Relaxed surfaces of TaNbNi8 (P4/m)

Miller indices refer to the conventional cell with roughly a = 5.7 Å, c = 3.6 Å. A slab's termination, or an adsorbate's site, needn't be the most stable one. Unless it was free, the lattice is the bulk crystal's, which may come from another functional.

A (121) slab (5 Nb, 40 Ni and 5 Ta atoms), relaxed in r2SCAN:
50
Lattice="6.7575 0 0 -3.0232 8.3409 0 0 0 23.307" pbc="T T F"
Ni 2.43 0.807 7.508
Ni 0.485 2.495 7.48
Ni 2.813 3.331 7.54
Nb -1.502 4.187 7.538
Ni 0.922 4.977 7.51
Ni -1.035 6.679 7.482
Ni 1.308 7.5 7.531
Ta 0.009 0.018 7.577
Ni 4.753 1.656 7.607
Ni 3.236 5.844 7.606
Ni 3.83 0.528 9.545
Ni 2.323 4.695 9.547
Ni 4.677 5.548 9.547
Ni 6.188 1.386 9.551
Ta 1.871 2.185 9.565
Ni 4.308 3.018 9.596
Ni -0.121 3.854 9.585
Nb 0.359 6.354 9.563
Ni 2.8 7.182 9.603
Ni -1.632 8.028 9.596
Ni 5.716 2.733 11.626
Ni 1.308 3.571 11.646
Ni 4.207 6.896 11.632
Nb 5.246 0.208 11.654
Ni 0.917 1.019 11.655
Ni 3.261 1.862 11.675
Ta 3.734 4.379 11.654
Ni -0.597 5.187 11.661
Ni 1.752 6.025 11.681
Ni -0.206 7.739 11.652
Ni 2.343 0.73 13.711
Ni 4.668 1.576 13.704
Nb 0.352 2.404 13.744
Ni 0.832 4.903 13.722
Ni 3.16 5.74 13.711
Ta -1.16 6.573 13.742
Ni 2.791 3.21 13.76
Ni 5.145 4.063 13.76
Ni 1.28 7.371 13.756
Ni 3.638 8.23 13.762
Ta 3.726 0.399 15.73
Ni 4.233 2.914 15.701
Ni 2.715 7.102 15.7
Ni 6.16 1.257 15.776
Ni 1.746 2.079 15.825
Ni -0.211 3.78 15.797
Nb 2.213 4.571 15.769
Ni 4.655 5.426 15.767
Ni 0.226 6.262 15.827
Ni -1.719 7.95 15.799

A (110) slab (3 Nb, 24 Ni and 3 Ta atoms), relaxed in r2SCAN:
30
Lattice="3.552 0 0 0 8.1298 0 0 0 26.3058" pbc="T T F"
Ni 1.776 3.134 7.594
Ni 0 7.188 7.593
Ni 0 1.607 8.322
Ni 1.776 5.657 8.321
Nb 1.776 0.015 9.064
Ta 0 4.078 9.083
Ni 1.776 2.426 9.953
Ni 0 6.486 9.954
Ni 0 0.852 10.749
Ni 1.776 4.918 10.746
Ni 0 3.218 11.509
Ni 1.776 7.288 11.509
Ni 1.776 1.638 12.299
Ni 0 5.711 12.297
Ta 0 0 13.153
Nb 1.776 4.065 13.153
Ni 0 2.419 14.009
Ni 1.776 6.491 14.007
Ni 1.776 0.842 14.797
Ni 0 4.912 14.797
Ni 1.776 3.212 15.56
Ni 0 7.278 15.557
Ni 0 1.644 16.351
Ni 1.776 5.704 16.353
Ta 0 4.052 17.223
Nb 1.776 8.115 17.242
Ni 1.776 2.473 17.985
Ni 0 6.523 17.984
Ni 0 0.941 18.713
Ni 1.776 4.996 18.712

A (001) slab (3 Nb, 24 Ni and 3 Ta atoms), relaxed in r2SCAN with the first 10 atoms held:
30
Lattice="5.7486 0 0 0 5.7486 0 0 0 23.7801" pbc="T T F"
Ta 0 0 11.002
Ni 3.425 1.109 11.002
Ni 1.109 2.323 11.002
Ni 4.64 3.425 11.002
Ni 2.323 4.64 11.002
Ni 1.76 0.547 12.778
Ni 5.201 1.76 12.778
Nb 2.874 2.874 12.778
Ni 0.547 3.988 12.778
Ni 3.988 5.201 12.778
Ta 0 0 7.533
Ni 3.438 1.129 7.514
Ni 1.129 2.311 7.514
Ni 4.619 3.438 7.514
Ni 2.311 4.619 7.514
Ni 1.748 0.509 9.199
Ni 5.24 1.748 9.199
Nb 2.874 2.874 9.243
Ni 0.509 4.001 9.199
Ni 4.001 5.24 9.199
Ta 0 0 14.518
Ni 3.382 1.129 14.588
Ni 1.129 2.366 14.588
Ni 4.619 3.382 14.588
Ni 2.366 4.619 14.588
Ni 1.73 0.555 16.257
Ni 5.194 1.73 16.257
Nb 2.874 2.874 16.285
Ni 0.555 4.018 16.257
Ni 4.018 5.194 16.257

A (100) slab (3 Nb, 24 Ni and 3 Ta atoms), relaxed in r2SCAN with the first 14 atoms held:
30
Lattice="3.552 0 0 0 5.7486 0 0 0 31.4943" pbc="T T F"
Ni 0 4.64 11.984
Ni 1.776 0.547 12.547
Ni 0 2.323 13.199
Ni 1.776 3.988 13.76
Ta 0 0 14.307
Ni 1.776 1.76 14.855
Ni 0 3.425 15.416
Ni 1.776 5.201 16.068
Ni 0 1.109 16.631
Nb 1.776 2.874 17.182
Ni 0 4.64 17.733
Ni 1.776 0.547 18.296
Ni 0 2.323 18.947
Ni 1.776 3.988 19.509
Ni 0 2.409 7.607
Ni 1.776 3.98 8.177
Ta 0 0.012 8.526
Ni 1.776 1.741 9.083
Ni 0 3.444 9.734
Ni 1.776 5.22 10.27
Ni 0 1.103 10.829
Nb 1.776 2.871 11.462
Ta 0 0.004 20.028
Ni 1.776 1.771 20.662
Ni 0 3.406 21.21
Ni 1.776 5.184 21.739
Ni 0 1.133 22.394
Nb 1.776 2.868 22.989
Ni 0 4.651 23.295
Ni 1.776 0.446 23.871
